Relaxed point defects in Hf5ZrN5 (C2/m)

Each is one defect in a periodic cell, named by the atoms that it adds and removes. Nearby atoms may have rearranged, and its site needn't be the most stable one. Unless it was free, the lattice is the bulk crystal's, which may come from another functional.

Rh in place of one Hf atom (Hf29N30RhZr6, net moment 1 μB), relaxed in r2SCAN:
66
Lattice="-3.0138 6.8659 -6.0435 -6.0276 0 -12.0871 -10.1001 0 -0.0016" pbc="T T T"
N -13.035 4.584 -16.111
Hf -8.023 4.613 -16.088
Zr -15.112 4.562 -15.103
N -10.05 4.601 -15.131
Hf -12.091 4.577 -14.115
N -7.075 4.564 -14.116
Hf -14.082 2.253 -13.1
N -9.014 2.26 -13.077
N -14.083 4.559 -13.086
Hf -9.022 4.571 -13.095
Hf -11.078 2.298 -12.088
Hf -6.028 4.547 -12.087
Hf -13.174 0 -11.069
N -8.105 0 -11.078
N -13.142 2.26 -11.099
Hf -8.073 2.253 -11.076
Hf -13.133 4.571 -11.081
N -8.073 4.559 -11.089
N -10.021 2.282 -10.067
N -15.08 4.564 -10.06
Hf -10.064 4.577 -10.061
N -15.039 0 -9.955
Hf -10.1 0 -10.043
Hf -5.009 2.252 -10.045
N -12.103 0 -9.073
Zr -7.026 0 -9.07
Zr -12.098 2.303 -9.06
N -7.036 2.264 -9.087
Zr -7.043 4.562 -9.072
N -12.105 4.601 -9.045
N -9.104 0 -8.085
Hf -9.077 2.289 -8.071
N -4.061 2.302 -8.073
N -9.121 4.584 -8.065
Hf -4.032 4.613 -8.086
Hf -3.985 0 -7.985
Hf -11.054 0 -7.055
Hf -6.008 2.295 -7.052
Hf -11.069 4.613 -7.056
N -6.018 0 -7.047
N -11.069 2.307 -7.043
N -6 4.605 -7.033
Hf -8.064 0 -6.044
Hf -3.014 2.319 -6.044
Hf -8.064 4.568 -6.044
N -10.128 4.605 -5.055
N -10.11 0 -5.042
Hf -5.074 0 -5.034
Hf -10.119 2.295 -5.037
N -5.059 2.307 -5.046
Hf -5.059 4.613 -5.032
Hf -12.143 0 -4.104
N -7.024 0 -4.003
N -12.067 2.302 -4.016
Hf -7.05 2.289 -4.018
Zr -9.102 0 -3.019
N -4.025 0 -3.016
N -9.091 2.264 -3.001
Zr -4.03 2.303 -3.029
N -1.088 0 -2.133
Hf -6.028 0 -2.046
N -6.107 2.282 -2.021
Hf -1.019 2.252 -2.042
N -8.023 0 -1.01
Hf -2.953 0 -1.019
Rh 0 0 0

Rh in place of one Zr atom (Hf30N30RhZr5, net moment 2.1 μB), relaxed in r2SCAN:
66
Lattice="-3.0138 6.8659 -6.0435 -6.0276 0 -12.0871 -10.1001 0 -0.0016" pbc="T T T"
N -13.026 4.591 -16.097
Hf -8.034 4.6 -16.102
N -10.056 4.495 -15.108
Zr -15.106 4.588 -15.109
Hf -7.048 2.303 -14.112
Hf -12.077 4.599 -14.114
N -7.086 4.591 -14.119
Hf -14.066 2.286 -13.103
N -9.03 2.296 -13.074
N -14.077 4.582 -13.082
Hf -9.041 4.604 -13.122
Hf -11.066 2.296 -12.085
Hf -6.032 4.573 -12.087
Hf -6.024 0.002 -12.05
N -8.103 0.002 -11.152
Hf -13.051 0.002 -11.107
N -13.121 2.288 -11.093
Hf -8.057 2.265 -11.051
Hf -13.132 4.584 -11.071
N -8.067 4.574 -11.098
N -14.998 0.002 -10.118
N -10.012 2.28 -10.053
Hf -5.021 2.271 -10.058
N -15.087 4.566 -10.053
Hf -10.05 4.567 -10.061
Hf -10.019 0.002 -10.034
N -12.092 0.002 -9.065
Rh -7.04 0.001 -9.062
Zr -12.092 2.282 -9.065
N -7.042 2.375 -9.064
N -12.092 4.583 -9.065
Zr -7.042 4.627 -9.064
Hf -4.065 0.002 -8.095
Hf -9.063 2.271 -8.071
N -4.072 2.28 -8.076
N -9.098 4.566 -8.077
Hf -4.034 4.567 -8.068
N -9.185 0.002 -8.013
Hf -6.028 2.266 -7.078
Hf -11.052 4.584 -7.06
Hf -11.133 0.002 -7.023
N -5.98 0.002 -6.975
N -11.063 2.288 -7.038
N -6.016 4.574 -7.031
Hf -8.06 0.002 -6.08
Hf -3.018 2.297 -6.044
Hf -8.052 4.574 -6.042
N -10.087 0.002 -5.06
N -5.053 2.296 -5.054
Hf -5.053 0.002 -4.994
Hf -10.118 2.286 -5.027
N -10.107 4.583 -5.049
Hf -5.043 4.605 -5.007
Hf -12.084 0.002 -4.025
N -7.017 0.002 -4.029
N -12.073 2.305 -4.01
Hf -7.036 2.303 -4.017
Zr -9.078 0.002 -3.022
N -4.028 0.003 -3.022
Zr -4.028 2.243 -3.021
N -9.078 2.288 -3.022
Hf -6.072 0.002 -2.019
N -1.04 0.002 -2.013
N -6.083 2.304 -2.033
N -8.069 0.002 -0.983
Hf -3.003 0.002 -1.048

Rh in place of one N atom (Hf30N29RhZr6), relaxed in r2SCAN:
66
Lattice="-3.0138 6.8659 -6.0435 -6.0276 0 -12.0871 -10.1001 0 -0.0016" pbc="T T T"
Hf -18.118 4.581 -16.115
N -13.023 4.573 -16.097
N -10.059 4.549 -15.122
Zr -15.099 4.56 -15.129
N -17.134 4.541 -14.136
Hf -12.087 4.589 -14.107
N -9.032 2.23 -13.083
Hf -14.072 2.301 -13.104
Hf -8.991 4.405 -13.116
N -14.103 4.567 -13.09
Hf -11.078 2.294 -12.08
Hf -6.041 4.586 -12.095
Hf -13.101 0 -11.106
N -8.072 0 -11.132
N -13.11 2.284 -11.107
Hf -8.063 2.29 -11.069
N -8.06 4.547 -11.066
Hf -13.137 4.556 -11.078
N -15.049 0 -10.108
Hf -10.075 0 -10.065
Hf -15.104 2.285 -10.071
N -10.009 2.293 -10.053
N -15.09 4.583 -10.061
Hf -10.072 4.59 -10.071
Zr -7.087 0 -9.207
N -12.049 0 -9.118
Zr -12.085 2.306 -9.085
N -7.045 2.317 -9.078
Zr -7.053 4.573 -9.065
N -12.103 4.577 -9.05
Hf -13.983 0 -8.175
N -9.125 0 -8.086
N -14.12 2.325 -8.092
Hf -9.073 2.277 -8.063
Hf -14.115 4.596 -8.092
N -9.118 4.572 -8.08
Hf -11.082 0 -7.075
Hf -5.977 2.461 -7.073
Hf -11.058 4.565 -7.061
Rh -6.08 0 -6.985
N -11.089 2.299 -7.046
N -6.018 4.636 -7.04
Hf -3.027 2.28 -6.052
Hf -8.065 4.572 -6.036
Hf -8.29 0 -5.929
N -10.096 4.582 -5.063
N -10.215 0 -5.016
Hf -10.123 2.31 -5.035
N -5.046 2.319 -5.022
Hf -5.049 4.575 -5.025
Hf -4.996 0 -4.846
N -7.03 0 -3.959
Hf -2.007 0 -4.001
N -12.076 2.283 -4.017
Hf -7.058 2.276 -4.027
Zr -9.095 0 -3.014
N -9.089 2.289 -3.006
Zr -4.039 2.293 -3.021
N -4.034 0 -2.936
Hf -6.087 0 -1.98
N -1.047 0 -2.022
Hf -11.101 2.27 -2.048
N -6.104 2.294 -2.036
N -8.066 0 -1.001
Hf -2.993 0 -1.003
Hf -10.08 0 -0.022
